Relaxed crystal structures

Y2PtB3C3Bi (R3), relaxed in r2SCAN:
{"group": "R3", "cell": {"a": 4.71, "c": 24.67}, "sites": [["Y", "3a", 0, 0, 0], ["Y", "3a", 0, 0, 0.8324], ["Bi", "3a", 0, 0, 0.4178], ["Pt", "3a", 0, 0, 0.1125], ["B", "9b", 0.3248, -0.0081, 0.2513], ["C", "9b", 0.6667, 0.004, 0.2518]]}

Mg3B3C3Bi (R3), relaxed in r2SCAN:
{"group": "R3", "cell": {"a": 4.719, "c": 21.66}, "sites": [["Mg", "3a", 0, 0, 0.073], ["Mg", "3a", 0, 0, 0.9126], ["Mg", "3a", 0, 0, 0.5796], ["Bi", "3a", 0, 0, 0.3264], ["B", "9b", 0.3343, -0.0001, 0.1592], ["C", "9b", 0.6661, 0.0001, 0.1607]]}

Sc2PtB3C3Bi (R3), relaxed in r2SCAN:
{"group": "R3", "cell": {"a": 4.679, "c": 22.428}, "sites": [["Sc", "3a", 0, 0, 0], ["Sc", "3a", 0, 0, 0.8317], ["Bi", "3a", 0, 0, 0.4162], ["Pt", "3a", 0, 0, 0.1165], ["B", "9b", 0.3249, -0.0084, 0.2508], ["C", "9b", 0.6664, 0.0058, 0.2515]]}

Lu2PtB3C3Bi (R3), relaxed in r2SCAN:
{"group": "R3", "cell": {"a": 4.703, "c": 23.716}, "sites": [["Lu", "3a", 0, 0, 0], ["Lu", "3a", 0, 0, 0.832], ["Bi", "3a", 0, 0, 0.4174], ["Pt", "3a", 0, 0, 0.1149], ["B", "9b", 0.3245, -0.0086, 0.2512], ["C", "9b", 0.6666, 0.0045, 0.2518]]}

Lu2NiB3C3Bi (R3), relaxed in r2SCAN:
{"group": "R3", "cell": {"a": 4.669, "c": 23.121}, "sites": [["Lu", "3a", 0, 0, 0], ["Lu", "3a", 0, 0, 0.8279], ["Bi", "3a", 0, 0, 0.4178], ["Ni", "3a", 0, 0, 0.1118], ["B", "9b", 0.3247, -0.0084, 0.2483], ["C", "9b", 0.6666, 0.0046, 0.2488]]}

LuScPtB3C3Bi (R3), relaxed in r2SCAN:
{"group": "R3", "cell": {"a": 4.693, "c": 23.1}, "sites": [["Sc", "3a", 0, 0, 0], ["Lu", "3a", 0, 0, 0.832], ["Bi", "3a", 0, 0, 0.4148], ["Pt", "3a", 0, 0, 0.1133], ["B", "9b", 0.3246, -0.0085, 0.2541], ["C", "9b", 0.6665, 0.0052, 0.2547]]}

CaScAuB3C3Bi (R3), relaxed in r2SCANh:
{"group": "R3", "cell": {"a": 4.709, "c": 24.852}, "sites": [["Sc", "3a", 0, 0, 0], ["Ca", "3a", 0, 0, 0.8427], ["Bi", "3a", 0, 0, 0.4176], ["Au", "3a", 0, 0, 0.1115], ["B", "9b", 0.3243, -0.0089, 0.2625], ["C", "9b", 0.6666, 0.0043, 0.2637]]}

LuScPdB3C3Bi (R3), relaxed in r2SCAN:
{"group": "R3", "cell": {"a": 4.692, "c": 22.872}, "sites": [["Sc", "3a", 0, 0, 0], ["Lu", "3a", 0, 0, 0.8306], ["Bi", "3a", 0, 0, 0.4135], ["Pd", "3a", 0, 0, 0.1152], ["B", "9b", 0.3247, -0.0085, 0.2527], ["C", "9b", 0.6665, 0.0054, 0.2532]]}

Sc2PdB3C3Bi (R3), relaxed in r2SCAN:
{"group": "R3", "cell": {"a": 4.679, "c": 22.143}, "sites": [["Sc", "3a", 0, 0, 0], ["Sc", "3a", 0, 0, 0.8298], ["Bi", "3a", 0, 0, 0.4145], ["Pd", "3a", 0, 0, 0.1196], ["B", "9b", 0.325, -0.0084, 0.2492], ["C", "9b", 0.6664, 0.0059, 0.2497]]}

Sc2PdB3C3Bi (P3), relaxed in r2SCAN:
{"group": "P3", "cell": {"a": 4.661, "c": 7.308}, "sites": [["Sc", "1a", 0, 0, 0], ["Sc", "1a", 0, 0, 0.4851], ["Bi", "1b", "1/3", "2/3", 0.2307], ["Pd", "1c", "2/3", "1/3", 0.2638], ["B", "3d", 0.3418, 0.0003, 0.7429], ["C", "3d", 0.6733, 0.0005, 0.7429]]}

Sc2PdB3C3Bi (P-6), relaxed in r2SCAN:
{"group": "P-6", "cell": {"a": 4.679, "c": 14.744}, "sites": [["Sc", "2g", 0, 0, 0.1272], ["Pd", "2g", 0, 0, 0.3055], ["Bi", "2h", "1/3", "2/3", 0.2467], ["Sc", "2i", "2/3", "1/3", 0.3715], ["B", "3j", 0.3421, 0, 0], ["C", "3j", 0.6728, 0.0007, 0], ["B", "3k", 0.3256, -0.0079, 0.5], ["C", "3k", 0.6668, 0.0065, 0.5]]}
